Relaxed structures: InSe on In2Se3-oct

In the stack, the two sheets are strained by up to about 3% to share a cell.

The stack (In28Se35), relaxed in r2SCAN+rVV10:
63
Lattice="10.6418 0 0 -5.3209 9.2161 0 0 0 29.5762" pbc="T T F"
Se 0 0 6.993
Se 6.842 1.317 6.993
Se 3.04 2.633 6.992
Se -0.76 3.95 6.992
Se 6.08 5.267 6.993
Se 2.28 6.583 6.992
Se -1.52 7.899 6.992
In 4.561 0.877 8.236
In 0.76 2.195 8.236
In 7.602 3.511 8.236
In 3.8 4.827 8.236
In 0 6.144 8.236
In -3.8 7.461 8.237
In 3.041 8.777 8.236
Se 4.561 0.877 10.748
Se 0.76 2.195 10.749
Se 7.602 3.511 10.748
Se 3.8 4.827 10.748
Se 0 6.144 10.748
Se -3.8 7.461 10.75
Se 3.041 8.776 10.749
In 2.279 0.436 12.431
In 9.127 1.756 12.429
In 5.319 3.074 12.423
In 1.519 4.39 12.43
In -2.279 5.705 12.43
In 4.558 7.024 12.431
In 0.76 8.334 12.427
Se 6.848 1.321 13.735
Se 3.038 2.624 13.748
Se 6.072 5.268 13.748
Se 0.002 0.001 13.76
Se -0.762 3.955 13.757
Se 2.282 6.582 13.759
Se -1.516 7.897 13.756
Se -0.449 2.359 17.238
Se 3.354 3.688 17.246
Se 7.158 4.995 17.247
Se 0.308 6.314 17.234
Se 4.112 7.63 17.236
Se -2.735 8.95 17.238
Se 6.386 1.045 17.259
In 0.311 0.17 18.51
In 4.107 1.486 18.515
In 7.916 2.804 18.514
In 1.069 4.122 18.509
In 4.872 5.44 18.512
In -1.967 6.755 18.509
In 1.832 8.065 18.511
In 0.308 0.17 21.301
In 4.108 1.487 21.303
In 7.91 2.803 21.303
In 1.068 4.12 21.302
In 4.87 5.438 21.302
In -1.972 6.754 21.302
In 1.829 8.069 21.302
Se 6.391 1.047 22.574
Se -0.449 2.364 22.576
Se 3.351 3.682 22.575
Se 7.152 4.997 22.575
Se 0.31 6.314 22.575
Se 4.111 7.631 22.576
Se -2.73 8.947 22.576
